Relaxed point defects in Ca3Mg5Cu2P6 (P3m1)

Each is one defect in a periodic cell, named by the atoms that it adds and removes. Nearby atoms may have rearranged, and its site needn't be the most stable one. Unless it was free, the lattice is the bulk crystal's, which may come from another functional.

One P vacancy (Ca21Cu14Mg35P41, charge +3), relaxed in r2SCAN+rVV10:
111
Lattice="8.2228 7.1211 0 10.2785 -3.5606 0 4.1114 0 -21.1749" pbc="T T T"
Mg 12.337 -2.373 -20.211
Mg 6.173 1.194 -20.207
Mg 10.275 1.189 -20.207
Mg 14.389 1.188 -20.203
Mg 18.506 1.183 -20.208
Mg 16.451 4.749 -20.203
Mg 12.336 4.752 -20.203
P 10.283 -1.184 -19.398
P 14.394 -1.189 -19.398
P 8.226 2.374 -19.398
P 12.332 2.373 -19.395
P 16.452 2.372 -19.397
P 20.555 2.373 -19.398
P 14.394 5.939 -19.395
Ca 4.113 -0.002 -17.669
Ca 8.227 -0.001 -17.667
Ca 12.336 -0.004 -17.669
Ca 16.45 -0.003 -17.668
Ca 10.28 3.559 -17.667
Ca 14.394 3.558 -17.668
Ca 18.507 3.559 -17.667
P 12.334 -2.381 -15.678
Cu 10.285 -1.186 -15.705
Cu 14.395 -1.188 -15.71
P 6.165 1.18 -15.678
P 10.278 1.181 -15.673
P 14.387 1.179 -15.68
P 18.502 1.179 -15.673
Cu 8.229 2.374 -15.705
Cu 12.339 2.374 -15.708
Cu 16.452 2.374 -15.707
P 12.334 4.739 -15.674
P 16.445 4.739 -15.675
Cu 10.288 5.934 -15.706
Cu 14.397 5.937 -15.707
Ca 4.112 -0.001 -13.769
Ca 8.227 0 -13.768
Ca 12.339 -0.003 -13.769
Ca 16.446 -0.008 -13.77
Ca 10.28 3.555 -13.761
Ca 14.387 3.555 -13.77
Ca 18.507 3.553 -13.769
P 6.168 -1.171 -11.963
P 10.295 -1.197 -11.964
P 16.43 2.361 -11.964
P 10.28 5.937 -11.95
P 14.389 -1.188 -11.924
P 8.216 2.365 -11.947
P 12.339 2.368 -11.944
Mg 12.349 -2.377 -11.21
Mg 6.159 1.201 -11.21
Mg 10.277 1.184 -11.205
Mg 14.38 1.175 -11.213
Mg 8.222 4.746 -11.21
Mg 12.337 4.747 -11.208
Mg 16.447 4.746 -11.229
Mg 6.162 -1.15 -9.366
Mg 10.314 -1.205 -9.366
Mg 16.413 2.342 -9.367
Mg 14.389 -1.183 -9.281
Mg 8.204 2.36 -9.322
Mg 12.347 2.359 -9.32
Mg 10.279 5.946 -9.331
P 16.445 4.744 -8.561
P 10.27 1.181 -8.52
P 12.338 4.745 -8.521
P 8.224 4.752 -8.529
P 12.343 -2.371 -8.388
P 6.153 1.192 -8.38
P 14.39 1.178 -8.368
Mg 4.11 -0.137 -7.052
Mg 8.415 -0.143 -7.092
Mg 18.29 3.449 -7.102
Mg 14.416 3.805 -7.11
Mg 12.2 0.08 -7.031
Mg 6.311 3.646 -7.023
Mg 10.28 3.57 -7.018
Cu 12.079 -2.511 -5.963
Cu 6.422 1.064 -5.939
Cu 14.38 1.494 -5.917
Cu 10.212 1.235 -5.587
Cu 12.346 4.712 -5.582
Cu 8.295 4.791 -5.556
Cu 8.252 -2.389 -5.516
P 6.17 -1.19 -5.321
P 10.283 -1.167 -5.304
P 12.288 2.342 -5.295
P 8.196 2.435 -5.295
P 16.474 2.354 -5.301
P 10.325 5.948 -5.297
Ca 4.122 -0.082 -3.409
Ca 8.194 0.026 -3.448
Ca 12.251 0.047 -3.412
Ca 14.391 3.528 -3.444
Ca 6.25 3.612 -3.407
Ca 10.284 3.566 -3.411
Ca 18.542 3.587 -3.441
P 8.223 -2.372 -1.69
P 2.074 1.197 -1.708
P 6.155 1.195 -1.709
P 10.267 1.189 -1.669
P 14.391 1.173 -1.713
P 12.343 4.74 -1.67
P 8.233 4.759 -1.667
Mg 6.178 -1.187 -0.886
Mg 10.276 -1.193 -0.886
Mg 4.115 2.375 -0.886
Mg 8.217 2.376 -0.876
Mg 12.337 2.365 -0.878
Mg 16.446 2.38 -0.888
Mg 10.288 5.939 -0.876

One P vacancy (Ca21Cu14Mg35P41, charge +1), relaxed in r2SCAN+rVV10:
111
Lattice="8.2228 7.1211 0 10.2785 -3.5606 0 4.1114 0 -21.1749" pbc="T T T"
Mg 12.338 -2.371 -20.21
Mg 6.173 1.195 -20.207
Mg 10.277 1.191 -20.207
Mg 14.392 1.19 -20.206
Mg 18.506 1.188 -20.208
Mg 12.337 4.753 -20.206
Mg 16.45 4.753 -20.207
P 10.283 -1.183 -19.399
P 14.395 -1.186 -19.399
P 8.227 2.377 -19.397
P 12.334 2.374 -19.398
P 16.452 2.375 -19.4
P 20.557 2.374 -19.399
P 14.394 5.94 -19.398
Ca 4.113 -0.003 -17.642
Ca 8.227 -0.003 -17.64
Ca 12.337 -0.004 -17.641
Ca 16.45 -0.003 -17.64
Ca 10.28 3.558 -17.64
Ca 14.393 3.557 -17.643
Ca 18.507 3.557 -17.641
P 12.342 -2.373 -15.68
Cu 10.276 -1.202 -15.703
Cu 14.386 -1.202 -15.707
P 6.173 1.188 -15.68
P 10.286 1.189 -15.677
P 14.396 1.188 -15.683
P 18.508 1.188 -15.677
Cu 8.22 2.359 -15.703
Cu 12.331 2.361 -15.706
Cu 16.443 2.361 -15.704
P 12.341 4.748 -15.679
P 16.452 4.748 -15.679
Cu 10.278 5.919 -15.702
Cu 14.387 5.92 -15.704
Ca 4.114 -0.001 -13.79
Ca 8.228 -0.002 -13.789
Ca 12.338 -0.003 -13.79
Ca 16.447 -0.006 -13.79
Ca 10.282 3.554 -13.785
Ca 14.39 3.555 -13.79
Ca 18.506 3.555 -13.789
P 6.169 -1.176 -11.961
P 10.291 -1.194 -11.962
P 8.22 2.366 -11.951
P 16.438 2.365 -11.961
P 10.283 5.935 -11.957
P 14.39 -1.184 -11.938
P 12.338 2.368 -11.947
Mg 12.346 -2.376 -11.197
Mg 6.161 1.199 -11.199
Mg 10.277 1.184 -11.198
Mg 14.385 1.184 -11.201
Mg 8.226 4.746 -11.205
Mg 12.338 4.746 -11.204
Mg 16.448 4.746 -11.216
Mg 6.163 -1.159 -9.346
Mg 10.305 -1.203 -9.342
Mg 14.389 -1.18 -9.29
Mg 16.429 2.349 -9.34
Mg 8.21 2.362 -9.312
Mg 12.339 2.361 -9.31
Mg 10.281 5.944 -9.326
P 10.273 1.178 -8.498
P 8.225 4.749 -8.516
P 12.336 4.75 -8.503
P 16.447 4.742 -8.529
P 12.341 -2.374 -8.428
P 6.157 1.191 -8.415
P 14.39 1.188 -8.396
Mg 8.345 -0.106 -7.053
Mg 14.392 3.738 -7.087
Mg 4.099 -0.037 -7.005
Mg 12.272 0.032 -6.979
Mg 18.404 3.469 -7.045
Mg 6.24 3.595 -6.971
Mg 10.266 3.576 -7.006
Cu 12.177 -2.437 -5.858
Cu 6.326 1.102 -5.872
Cu 14.385 1.403 -5.878
Cu 8.253 -2.426 -5.591
Cu 10.224 1.227 -5.619
Cu 12.322 4.738 -5.628
Cu 8.261 4.755 -5.563
P 6.192 -1.192 -5.336
P 10.289 -1.178 -5.314
P 16.488 2.344 -5.297
P 8.197 2.418 -5.306
P 12.291 2.365 -5.299
P 10.283 5.965 -5.315
Ca 4.119 -0.036 -3.474
Ca 8.203 0.014 -3.481
Ca 12.29 0.033 -3.471
Ca 14.393 3.538 -3.482
Ca 6.209 3.588 -3.459
Ca 18.529 3.585 -3.468
Ca 10.284 3.571 -3.448
P 8.223 -2.369 -1.686
P 2.07 1.198 -1.706
P 6.158 1.196 -1.705
P 10.275 1.188 -1.679
P 14.391 1.179 -1.705
P 8.227 4.756 -1.674
P 12.342 4.75 -1.684
Mg 6.174 -1.183 -0.897
Mg 10.28 -1.19 -0.897
Mg 4.114 2.376 -0.891
Mg 8.22 2.375 -0.892
Mg 12.338 2.372 -0.894
Mg 16.445 2.379 -0.899
Mg 10.286 5.941 -0.892

One Mg vacancy (Ca21Cu14Mg34P42, charge -2), relaxed in r2SCAN+rVV10:
111
Lattice="8.2228 7.1211 0 10.2785 -3.5606 0 4.1114 0 -21.1749" pbc="T T T"
Mg 12.335 -2.376 -20.205
Mg 6.166 1.186 -20.203
Mg 10.279 1.188 -20.206
Mg 14.389 1.187 -20.204
Mg 18.501 1.187 -20.205
Mg 12.335 4.748 -20.205
Mg 16.445 4.747 -20.204
P 10.28 -1.189 -19.393
P 14.388 -1.188 -19.39
P 8.223 2.372 -19.392
P 12.335 2.373 -19.391
P 16.445 2.372 -19.39
P 20.557 2.369 -19.392
P 14.391 5.931 -19.389
Ca 4.111 -0.007 -17.609
Ca 8.226 -0.007 -17.61
Ca 12.332 -0.006 -17.609
Ca 16.446 -0.004 -17.609
Ca 10.28 3.558 -17.609
Ca 14.392 3.553 -17.607
Ca 18.503 3.555 -17.607
P 12.337 -2.373 -15.677
Cu 10.262 -1.198 -15.664
Cu 14.383 -1.204 -15.68
P 6.172 1.187 -15.715
P 10.281 1.185 -15.682
P 14.396 1.185 -15.682
P 18.509 1.188 -15.677
Cu 16.441 2.346 -15.664
Cu 8.218 2.357 -15.68
Cu 12.328 2.359 -15.681
P 12.34 4.749 -15.681
P 16.45 4.745 -15.677
Cu 10.285 5.926 -15.663
Cu 14.385 5.92 -15.679
Ca 16.447 -0.087 -13.682
Ca 4.18 0.035 -13.679
Ca 8.155 0.031 -13.682
Ca 12.336 -0.01 -13.742
Ca 10.275 3.552 -13.743
Ca 14.391 3.559 -13.742
Ca 18.502 3.554 -13.748
P 6.166 -1.206 -12.016
P 10.257 -1.192 -11.962
P 14.373 -1.177 -12.018
P 8.236 2.377 -12.017
P 12.335 2.372 -11.967
P 16.46 2.353 -11.965
P 10.289 5.95 -11.962
Mg 12.353 -2.329 -11.219
Mg 10.253 1.217 -11.219
Mg 14.377 1.15 -11.219
Mg 8.253 4.706 -11.22
Mg 16.398 4.74 -11.219
Mg 12.374 4.753 -11.219
Mg 14.587 -1.305 -9.487
Mg 6.169 -0.961 -9.485
Mg 8.024 2.256 -9.487
Mg 10.277 -1.188 -9.339
Mg 12.335 2.372 -9.334
Mg 16.447 2.37 -9.341
Mg 10.279 5.933 -9.341
P 12.371 -2.356 -8.526
P 14.395 1.142 -8.526
P 10.238 1.209 -8.528
P 8.22 4.707 -8.527
P 12.373 4.773 -8.527
P 16.413 4.771 -8.525
P 6.167 1.186 -8.22
Mg 12.371 -0.012 -7.073
Mg 10.252 3.555 -7.075
Mg 14.396 3.612 -7.077
Mg 18.507 3.569 -7.051
Mg 4.094 -0.004 -7.023
Mg 8.248 0 -7.025
Mg 6.177 3.59 -7.025
Cu 6.171 1.199 -5.757
Cu 8.222 -2.366 -5.677
Cu 12.34 -2.352 -5.676
Cu 10.292 1.202 -5.691
Cu 14.395 1.211 -5.696
Cu 8.238 4.755 -5.674
Cu 12.336 4.751 -5.687
P 6.16 -1.212 -5.259
P 10.271 -1.187 -5.331
P 4.089 2.39 -5.258
P 8.242 2.383 -5.259
P 12.332 2.374 -5.343
P 16.449 2.371 -5.328
P 10.278 5.939 -5.329
Ca 4.122 0.005 -3.511
Ca 8.207 0.005 -3.513
Ca 12.328 0.007 -3.509
Ca 6.165 3.545 -3.513
Ca 10.285 3.56 -3.508
Ca 14.386 3.551 -3.51
Ca 18.5 3.561 -3.51
P 8.223 -2.377 -1.673
P 2.051 1.185 -1.673
P 6.165 1.185 -1.668
P 10.278 1.184 -1.671
P 14.387 1.187 -1.671
P 8.223 4.749 -1.673
P 12.331 4.744 -1.67
Mg 6.167 -1.193 -0.906
Mg 10.276 -1.191 -0.901
Mg 4.107 2.371 -0.906
Mg 8.223 2.372 -0.907
Mg 12.333 2.37 -0.898
Mg 16.445 2.369 -0.903
Mg 10.278 5.932 -0.901

One Cu vacancy (Ca21Cu13Mg35P42, charge -1), relaxed in r2SCAN+rVV10:
111
Lattice="8.2228 7.1211 0 10.2785 -3.5606 0 4.1114 0 -21.1749" pbc="T T T"
Mg 12.335 -2.374 -20.228
Mg 6.168 1.184 -20.227
Mg 10.28 1.186 -20.226
Mg 14.391 1.185 -20.228
Mg 18.503 1.186 -20.228
Mg 12.334 4.746 -20.228
Mg 16.446 4.747 -20.228
P 10.278 -1.188 -19.401
P 14.393 -1.192 -19.399
P 8.225 2.371 -19.4
P 12.335 2.37 -19.4
P 16.447 2.371 -19.4
P 20.559 2.372 -19.4
P 14.389 5.93 -19.398
Ca 4.113 -0.008 -17.646
Ca 8.223 -0.007 -17.647
Ca 12.336 -0.008 -17.648
Ca 16.447 -0.008 -17.647
Ca 10.28 3.554 -17.648
Ca 14.389 3.554 -17.648
Ca 18.503 3.554 -17.649
P 12.338 -2.376 -15.689
Cu 10.273 -1.205 -15.705
Cu 14.384 -1.205 -15.704
P 6.172 1.185 -15.684
P 10.283 1.186 -15.689
P 14.394 1.186 -15.691
P 18.505 1.187 -15.689
Cu 8.218 2.357 -15.702
Cu 12.328 2.358 -15.704
Cu 16.441 2.359 -15.706
P 12.34 4.747 -15.689
P 16.45 4.746 -15.69
Cu 10.274 5.918 -15.704
Cu 14.384 5.918 -15.703
Ca 4.109 -0.007 -13.769
Ca 8.227 -0.01 -13.769
Ca 12.331 -0.008 -13.771
Ca 16.445 -0.002 -13.77
Ca 10.279 3.558 -13.771
Ca 14.394 3.551 -13.771
Ca 18.502 3.555 -13.768
P 6.171 -1.196 -11.971
P 10.266 -1.188 -11.967
P 14.38 -1.19 -11.971
P 8.225 2.377 -11.974
P 12.333 2.371 -11.984
P 16.449 2.359 -11.968
P 10.287 5.94 -11.968
Mg 12.315 -2.368 -11.17
Mg 6.165 1.187 -11.199
Mg 10.281 1.186 -11.18
Mg 14.386 1.19 -11.179
Mg 12.334 4.742 -11.179
Mg 16.449 4.726 -11.171
Mg 8.238 4.759 -11.173
Mg 6.172 -1.207 -9.313
Mg 10.248 -1.171 -9.269
Mg 14.371 -1.183 -9.311
Mg 16.444 2.333 -9.272
Mg 8.234 2.383 -9.317
Mg 12.331 2.371 -9.307
Mg 10.31 5.947 -9.271
P 6.165 1.186 -8.556
P 12.318 -2.357 -8.497
P 10.273 1.201 -8.498
P 14.376 1.179 -8.498
P 8.247 4.749 -8.5
P 12.349 4.741 -8.497
P 16.437 4.723 -8.497
Mg 12.363 0.008 -6.993
Mg 10.263 3.549 -6.99
Mg 14.39 3.595 -7.001
Mg 18.508 3.56 -7.011
Mg 7.983 0.15 -6.854
Mg 4.347 0.156 -6.859
Mg 6.187 3.279 -6.851
Cu 8.25 -2.359 -5.696
Cu 12.327 -2.37 -5.691
Cu 10.298 1.164 -5.698
Cu 14.43 1.237 -5.722
Cu 8.227 4.775 -5.68
Cu 12.302 4.76 -5.713
P 6.163 -1.235 -5.344
P 10.265 -1.193 -5.309
P 4.068 2.41 -5.347
P 8.28 2.399 -5.337
P 12.334 2.376 -5.335
P 16.46 2.366 -5.314
P 10.278 5.956 -5.316
Ca 4.125 0.01 -3.526
Ca 8.208 0.007 -3.523
Ca 12.323 0.005 -3.53
Ca 6.169 3.541 -3.526
Ca 14.393 3.547 -3.532
Ca 10.293 3.571 -3.527
Ca 18.5 3.56 -3.521
P 8.222 -2.375 -1.681
P 2.057 1.186 -1.681
P 6.167 1.185 -1.688
P 10.276 1.189 -1.683
P 14.389 1.181 -1.685
P 8.224 4.744 -1.682
P 12.338 4.747 -1.684
Mg 6.169 -1.192 -0.922
Mg 10.278 -1.188 -0.926
Mg 4.11 2.37 -0.922
Mg 8.223 2.372 -0.923
Mg 12.335 2.37 -0.925
Mg 16.445 2.368 -0.928
Mg 10.281 5.93 -0.926

One interstitial Ca atom (Ca22Cu14Mg35P42, charge +2), loosely relaxed in r2SCAN+rVV10:
113
Lattice="8.2228 7.1211 0 10.2785 -3.5606 0 4.1114 0 -21.1749" pbc="T T T"
Mg 12.335 -2.373 -20.215
Mg 6.167 1.187 -20.215
Mg 10.279 1.187 -20.214
Mg 14.39 1.188 -20.215
Mg 18.501 1.188 -20.215
Mg 12.335 4.748 -20.216
Mg 16.445 4.748 -20.214
P 10.278 -1.189 -19.399
P 14.391 -1.189 -19.398
P 8.223 2.372 -19.4
P 12.335 2.374 -19.4
P 16.446 2.373 -19.399
P 20.558 2.372 -19.399
P 14.39 5.932 -19.397
Ca 4.112 -0.006 -17.677
Ca 8.225 -0.004 -17.678
Ca 12.334 -0.004 -17.68
Ca 16.447 -0.005 -17.678
Ca 10.28 3.554 -17.679
Ca 14.391 3.555 -17.678
Ca 18.502 3.555 -17.679
Cu 10.272 -1.204 -15.755
Cu 8.218 2.363 -15.754
Cu 12.333 2.358 -15.755
Cu 16.443 2.361 -15.76
P 12.34 -2.378 -15.691
Cu 14.386 -1.202 -15.749
P 6.169 1.19 -15.69
P 10.283 1.188 -15.729
P 14.397 1.185 -15.711
P 18.509 1.191 -15.707
P 16.447 4.749 -15.709
P 12.344 4.75 -15.69
Cu 10.275 5.92 -15.749
Cu 14.386 5.921 -15.749
Ca 4.115 -0.002 -13.867
Ca 8.226 0.007 -13.876
Ca 12.329 -0.006 -13.875
Ca 16.453 0.02 -13.862
Ca 14.409 3.542 -13.861
Ca 10.29 3.552 -13.876
Ca 18.483 3.553 -13.86
P 10.182 -1.143 -12.047
P 12.345 2.269 -12.045
P 8.31 2.435 -12.048
P 16.447 2.372 -12.001
P 6.143 -1.185 -11.915
P 14.4 -1.212 -11.914
P 10.295 5.952 -11.911
Mg 12.155 -2.259 -11.315
Mg 6.358 1.289 -11.317
Mg 12.331 4.535 -11.315
Mg 10.277 1.188 -11.223
Mg 14.407 1.205 -11.233
Mg 16.453 4.725 -11.232
Mg 8.201 4.757 -11.234
Ca 4.113 0 -10.254
Mg 16.445 2.372 -9.351
Mg 10.277 -1.162 -9.327
Mg 8.245 2.37 -9.329
Mg 12.312 2.358 -9.33
Mg 6.365 -1.311 -9.208
Mg 14.399 -0.957 -9.207
Mg 10.076 5.825 -9.209
P 12.365 -2.375 -8.598
P 6.154 1.166 -8.603
P 12.325 4.776 -8.596
P 10.273 1.191 -8.513
P 14.375 1.316 -8.452
P 8.118 4.679 -8.446
P 16.565 4.693 -8.45
Mg 4.119 0.012 -6.909
Mg 8.274 0.037 -6.936
Mg 12.302 0.045 -6.934
Mg 10.279 3.522 -6.932
Mg 6.171 3.587 -6.918
Mg 14.408 3.56 -6.921
Mg 18.494 3.566 -6.924
Cu 8.235 -2.353 -5.602
Cu 12.34 -2.35 -5.598
Cu 6.185 1.201 -5.588
Cu 14.393 1.209 -5.593
Cu 8.227 4.759 -5.601
Cu 12.337 4.755 -5.594
Cu 10.286 1.203 -5.539
P 6.161 -1.183 -5.354
P 4.113 2.374 -5.354
P 10.278 5.94 -5.352
P 10.286 -1.183 -5.308
P 8.217 2.369 -5.305
P 12.326 2.384 -5.306
P 16.44 2.379 -5.271
Ca 4.11 0.002 -3.438
Ca 8.221 -0.004 -3.434
Ca 12.339 0.003 -3.433
Ca 6.166 3.567 -3.434
Ca 10.274 3.569 -3.433
Ca 14.392 3.563 -3.435
Ca 18.497 3.562 -3.437
P 8.22 -2.371 -1.675
P 2.057 1.187 -1.68
P 6.164 1.185 -1.68
P 10.277 1.187 -1.677
P 14.387 1.186 -1.676
P 8.224 4.747 -1.677
P 12.333 4.75 -1.68
Mg 6.165 -1.188 -0.888
Mg 10.279 -1.189 -0.891
Mg 4.111 2.372 -0.889
Mg 8.221 2.371 -0.892
Mg 12.332 2.373 -0.892
Mg 16.445 2.372 -0.893
Mg 10.278 5.933 -0.889

One interstitial Mg atom (Ca21Cu14Mg36P42, charge +2), relaxed in r2SCAN+rVV10:
113
Lattice="8.2228 7.1211 0 10.2785 -3.5606 0 4.1114 0 -21.1749" pbc="T T T"
Mg 12.334 -2.373 -20.215
Mg 6.168 1.187 -20.215
Mg 10.28 1.187 -20.214
Mg 14.39 1.187 -20.214
Mg 18.501 1.187 -20.214
Mg 12.335 4.748 -20.215
Mg 16.445 4.748 -20.214
P 10.278 -1.189 -19.398
P 14.391 -1.19 -19.397
P 8.224 2.372 -19.397
P 12.336 2.373 -19.398
P 16.446 2.372 -19.396
P 20.558 2.371 -19.398
P 14.39 5.933 -19.396
Ca 4.113 -0.007 -17.673
Ca 8.223 -0.004 -17.674
Ca 12.333 -0.007 -17.675
Ca 16.447 -0.005 -17.673
Ca 10.28 3.554 -17.675
Ca 14.391 3.554 -17.672
Ca 18.501 3.554 -17.673
P 12.339 -2.378 -15.689
Cu 10.268 -1.204 -15.746
Cu 14.386 -1.203 -15.741
P 6.17 1.19 -15.688
P 10.282 1.186 -15.718
P 14.397 1.182 -15.694
P 18.512 1.193 -15.691
Cu 8.219 2.365 -15.747
Cu 12.333 2.355 -15.747
Cu 16.442 2.36 -15.746
P 12.343 4.748 -15.688
P 16.443 4.749 -15.69
Cu 10.276 5.92 -15.741
Cu 14.385 5.921 -15.741
Ca 4.115 -0.002 -13.855
Ca 8.22 0.018 -13.862
Ca 12.322 -0.016 -13.862
Ca 10.299 3.55 -13.864
Ca 16.46 0.011 -13.849
Ca 14.397 3.541 -13.849
Ca 18.486 3.562 -13.847
P 10.183 -1.153 -12.033
P 12.352 2.275 -12.031
P 8.301 2.441 -12.031
P 16.445 2.375 -11.99
P 14.393 -1.267 -11.891
P 6.095 -1.147 -11.89
P 10.352 5.974 -11.889
Mg 12.169 -2.275 -11.282
Mg 6.336 1.288 -11.281
Mg 12.339 4.554 -11.28
Mg 10.277 1.188 -11.217
Mg 14.409 1.181 -11.218
Mg 16.429 4.738 -11.217
Mg 8.221 4.773 -11.218
Mg 4.112 0.001 -10.318
Mg 10.289 -1.173 -9.325
Mg 8.231 2.364 -9.324
Mg 12.316 2.371 -9.327
Mg 16.445 2.374 -9.344
Mg 6.327 -1.282 -9.235
Mg 14.392 -1 -9.234
Mg 10.12 5.841 -9.237
P 12.405 -2.407 -8.624
P 6.105 1.148 -8.627
P 12.331 4.821 -8.621
P 10.276 1.189 -8.514
P 14.376 1.292 -8.464
P 8.141 4.692 -8.462
P 16.542 4.707 -8.463
Mg 4.119 0.01 -6.95
Mg 8.265 0.015 -6.946
Mg 12.323 0.047 -6.942
Mg 10.27 3.541 -6.942
Mg 6.161 3.594 -6.929
Mg 14.416 3.568 -6.932
Mg 18.497 3.555 -6.937
Cu 8.239 -2.357 -5.602
Cu 12.345 -2.353 -5.605
Cu 6.179 1.2 -5.6
Cu 10.286 1.203 -5.568
Cu 14.394 1.212 -5.592
Cu 8.225 4.758 -5.6
Cu 12.339 4.762 -5.599
P 6.163 -1.183 -5.354
P 4.111 2.375 -5.353
P 10.277 5.94 -5.353
P 10.292 -1.186 -5.33
P 8.212 2.366 -5.328
P 12.326 2.39 -5.326
P 16.441 2.378 -5.281
Ca 4.11 0.004 -3.446
Ca 8.221 -0.003 -3.441
Ca 12.338 0.003 -3.44
Ca 6.164 3.565 -3.438
Ca 10.274 3.568 -3.44
Ca 14.392 3.566 -3.438
Ca 18.5 3.561 -3.44
P 8.221 -2.371 -1.68
P 2.058 1.186 -1.683
P 6.163 1.186 -1.683
P 10.277 1.187 -1.682
P 14.387 1.186 -1.68
P 8.222 4.747 -1.68
P 12.333 4.75 -1.682
Mg 6.165 -1.188 -0.89
Mg 10.279 -1.189 -0.892
Mg 4.111 2.372 -0.89
Mg 8.221 2.37 -0.893
Mg 12.332 2.373 -0.893
Mg 16.445 2.372 -0.894
Mg 10.278 5.933 -0.89

P in place of one Cu atom (Ca21Cu13Mg35P43, charge +2), relaxed in r2SCAN+rVV10:
112
Lattice="8.2228 7.1211 0 10.2785 -3.5606 0 4.1114 0 -21.1749" pbc="T T T"
Mg 12.336 -2.375 -20.167
Mg 6.17 1.186 -20.169
Mg 14.391 1.183 -20.166
Mg 18.501 1.186 -20.163
Mg 12.34 4.746 -20.164
Mg 16.448 4.745 -20.164
Mg 10.281 1.186 -20.141
P 10.281 -1.198 -19.355
P 14.392 -1.191 -19.379
P 8.217 2.375 -19.356
P 12.345 2.374 -19.354
P 16.446 2.37 -19.373
P 20.561 2.369 -19.376
P 14.395 5.933 -19.375
Ca 4.116 -0.006 -17.624
Ca 8.223 -0.008 -17.62
Ca 12.34 -0.009 -17.621
Ca 16.444 -0.006 -17.621
Ca 10.281 3.556 -17.621
Ca 14.396 3.556 -17.621
Ca 18.505 3.55 -17.621
P 12.341 -2.376 -15.679
Cu 10.276 -1.203 -15.71
Cu 14.387 -1.203 -15.705
P 6.172 1.186 -15.678
P 10.285 1.186 -15.68
P 14.396 1.186 -15.679
P 18.508 1.187 -15.678
Cu 8.22 2.359 -15.71
Cu 12.332 2.361 -15.711
Cu 16.444 2.36 -15.706
P 12.341 4.747 -15.679
P 16.451 4.746 -15.678
Cu 10.278 5.92 -15.705
Cu 14.387 5.92 -15.704
Ca 4.114 -0.003 -13.812
Ca 8.23 -0.003 -13.813
Ca 12.335 -0.002 -13.814
Ca 16.45 -0.004 -13.812
Ca 10.281 3.556 -13.813
Ca 14.393 3.553 -13.814
Ca 18.506 3.558 -13.812
P 6.173 -1.195 -12.004
P 10.285 -1.183 -11.977
P 14.385 -1.185 -11.993
P 8.228 2.378 -11.99
P 12.332 2.373 -11.983
P 16.45 2.37 -11.987
P 10.281 5.939 -11.98
Mg 12.335 -2.369 -11.25
Mg 6.168 1.187 -11.262
Mg 14.391 1.19 -11.256
Mg 16.455 4.745 -11.259
Mg 8.23 4.752 -11.251
Mg 12.336 4.75 -11.259
Mg 10.276 1.19 -11.25
Mg 6.178 -1.207 -9.419
Mg 10.277 -1.185 -9.369
Mg 14.371 -1.184 -9.396
Mg 8.232 2.389 -9.388
Mg 12.329 2.376 -9.384
Mg 16.452 2.37 -9.387
Mg 10.286 5.947 -9.375
P 6.165 1.186 -8.592
P 12.339 -2.366 -8.475
P 10.263 1.199 -8.489
P 14.386 1.187 -8.52
P 16.449 4.743 -8.516
P 8.23 4.756 -8.498
P 12.35 4.755 -8.522
Mg 6.146 3.532 -7.155
Mg 4.239 0.01 -7.149
Mg 8.107 0.005 -7.147
Mg 12.279 0.04 -7.116
Mg 14.43 3.525 -7.106
Mg 10.349 3.629 -7.111
Mg 18.506 3.564 -7.083
Cu 12.398 -2.431 -5.791
Cu 10.197 1.176 -5.764
Cu 8.278 -2.331 -5.702
Cu 14.38 1.163 -5.693
Cu 8.17 4.748 -5.706
Cu 12.398 4.785 -5.697
P 6.214 -1.22 -5.392
P 4.182 2.364 -5.41
P 8.111 2.363 -5.427
P 10.344 -1.197 -5.313
P 12.289 2.362 -5.333
P 16.4 2.384 -5.314
P 10.27 5.864 -5.304
P 6.172 1.285 -4.98
Ca 18.516 3.56 -3.457
Ca 4.103 -0.025 -3.356
Ca 12.304 0.002 -3.429
Ca 14.389 3.534 -3.42
Ca 10.299 3.567 -3.421
Ca 8.246 -0.03 -3.35
Ca 6.162 3.63 -3.301
P 8.221 -2.382 -1.666
P 2.061 1.186 -1.671
P 10.277 1.185 -1.664
P 14.378 1.187 -1.654
P 8.233 4.746 -1.657
P 12.339 4.74 -1.659
P 6.169 1.185 -1.574
Mg 10.283 -1.2 -0.853
Mg 6.171 -1.197 -0.828
Mg 4.107 2.37 -0.827
Mg 8.23 2.371 -0.825
Mg 12.328 2.37 -0.843
Mg 16.451 2.376 -0.842
Mg 10.281 5.933 -0.849
